Relaxed structures: P-3m1 SnS2(0001) on Pmmm KAuO2(001)

4 cells of SnS2(0001) on 4 of KAuO2(001), with [1-100] along [100]; the film is strained by −3.9% and −4.7% in the plane and +4.2% along its normal. The learned potential PET-MAD placed the film on the substrate, for up to three pairs of terminations. DFT then relaxed up to 6 Å on each side of the interface, with the rest of the substrate held and the rest of the film rigid, and the same atoms of each slab alone.

The interface (16 Au, 16 K, 32 O, 32 S and 16 Sn atoms), relaxed in r2SCAN+rVV10:
112
Lattice="-6.0499 0 0 0 -7.0389 0 0 0 60.48" pbc="T T F"
K -0.008 -7.035 6.761
K -3.032 -3.516 6.761
O -4.542 -5.277 7.985
O -1.517 -5.273 7.984
O -4.542 -1.754 7.984
O -1.517 -1.757 7.985
Au -3.029 -5.329 9.312
Au -0.004 -5.22 9.312
Au -0.004 -1.81 9.312
Au -3.029 -1.701 9.312
O -4.542 -5.278 10.644
O -1.517 -5.279 10.644
O -4.542 -1.759 10.644
O -1.517 -1.759 10.644
K -3.025 -3.519 12.215
K 0 -3.519 12.215
K -3.025 0 12.215
K 0 0 12.215
O -4.537 -5.279 13.783
O -1.512 -5.279 13.783
O -4.537 -1.76 13.783
O -1.512 -1.76 13.783
Au -3.025 -5.279 15.118
Au 0 -5.279 15.118
Au -3.025 -1.76 15.118
Au 0 -1.76 15.118
O -4.537 -5.279 16.453
O -1.512 -5.279 16.453
O -4.537 -1.76 16.453
O -1.512 -1.76 16.453
K -3.025 -3.519 18.021
K 0 -3.519 18.021
K -3.025 0 18.021
K 0 0 18.021
O -4.537 -5.279 19.588
O -1.512 -5.279 19.588
O -4.537 -1.76 19.588
O -1.512 -1.76 19.588
Au -3.025 -5.279 20.924
Au 0 -5.279 20.924
Au -3.025 -1.76 20.924
Au 0 -1.76 20.924
O -4.537 -5.279 22.259
O -1.512 -5.279 22.259
O -4.537 -1.76 22.259
O -1.512 -1.76 22.259
K -3.025 -3.519 23.827
K 0 -3.519 23.827
K -3.025 0 23.827
K 0 0 23.827
O -4.546 -5.278 25.392
O -1.522 -5.28 25.392
O -4.546 -1.76 25.393
O -1.521 -1.759 25.393
Au -0.009 -5.311 26.719
Au -3.034 -5.244 26.719
Au -3.034 -1.792 26.721
Au -0.009 -1.725 26.721
O -4.547 -5.274 28.028
O -1.522 -5.279 28.028
O -4.547 -1.758 28.03
O -1.522 -1.756 28.03
K -3.043 -7.034 29.366
K -0.017 -3.52 29.366
S -4.607 -6.139 32.239
S -1.582 -4.391 32.24
S -4.601 -2.619 32.241
S -1.575 -0.873 32.241
Sn -2.585 -6.151 33.78
Sn -5.61 -4.381 33.78
Sn -2.58 -2.629 33.775
Sn -5.605 -0.863 33.775
S -0.561 -6.145 35.287
S -3.586 -4.386 35.287
S -0.562 -2.622 35.287
S -3.588 -0.871 35.289
S -4.58 -6.15 38.335
S -1.555 -4.39 38.335
S -4.58 -2.63 38.335
S -1.555 -0.871 38.335
Sn -2.562 -6.15 39.858
Sn -5.587 -4.39 39.858
Sn -2.562 -2.63 39.858
Sn -5.587 -0.871 39.858
S -0.544 -6.151 41.378
S -3.569 -4.391 41.378
S -0.544 -2.631 41.378
S -3.569 -0.872 41.378
S -4.58 -6.15 44.511
S -1.555 -4.39 44.511
S -4.58 -2.63 44.511
S -1.555 -0.871 44.511
Sn -2.562 -6.15 46.034
Sn -5.587 -4.39 46.034
Sn -2.562 -2.63 46.034
Sn -5.587 -0.871 46.034
S -0.544 -6.151 47.554
S -3.569 -4.391 47.554
S -0.544 -2.631 47.554
S -3.569 -0.872 47.554
S -4.571 -6.158 50.701
S -1.546 -4.398 50.701
S -4.571 -2.639 50.701
S -1.546 -0.879 50.701
Sn -2.551 -6.158 52.222
Sn -5.576 -4.398 52.222
Sn -2.551 -2.638 52.222
Sn -5.576 -0.879 52.222
S -0.533 -6.159 53.743
S -3.558 -4.4 53.743
S -0.533 -2.64 53.743
S -3.558 -0.88 53.743

The strained slab of P-3m1 SnS2(0001) alone (32 S and 16 Sn atoms), relaxed in r2SCAN+rVV10:
48
Lattice="-6.0499 0 0 0 -7.0389 0 0 0 34.56" pbc="T T F"
S -4.634 -6.15 6.474
S -1.611 -4.389 6.474
S -4.635 -2.629 6.475
S -1.609 -0.87 6.475
Sn -2.612 -6.149 7.991
Sn -5.637 -4.39 7.991
Sn -2.612 -2.63 7.991
Sn -5.636 -0.87 7.992
S -0.589 -6.149 9.509
S -3.614 -4.389 9.51
S -0.588 -2.63 9.509
S -3.613 -0.87 9.509
S -4.631 -6.154 12.637
S -1.606 -4.394 12.637
S -4.631 -2.635 12.637
S -1.606 -0.875 12.637
Sn -2.613 -6.154 14.16
Sn -5.638 -4.394 14.16
Sn -2.613 -2.635 14.16
Sn -5.638 -0.875 14.16
S -0.596 -6.155 15.68
S -3.62 -4.395 15.68
S -0.596 -2.636 15.68
S -3.62 -0.876 15.68
S -4.631 -6.154 18.813
S -1.606 -4.394 18.813
S -4.631 -2.635 18.813
S -1.606 -0.875 18.813
Sn -2.613 -6.154 20.336
Sn -5.638 -4.394 20.336
Sn -2.613 -2.635 20.336
Sn -5.638 -0.875 20.336
S -0.596 -6.155 21.856
S -3.62 -4.395 21.856
S -0.596 -2.636 21.856
S -3.62 -0.876 21.856
S -4.622 -6.162 25.003
S -1.597 -4.402 25.003
S -4.622 -2.643 25.003
S -1.597 -0.883 25.003
Sn -2.602 -6.162 26.524
Sn -5.627 -4.402 26.524
Sn -2.602 -2.643 26.524
Sn -5.627 -0.883 26.524
S -0.585 -6.163 28.045
S -3.61 -4.404 28.045
S -0.585 -2.644 28.045
S -3.61 -0.884 28.045
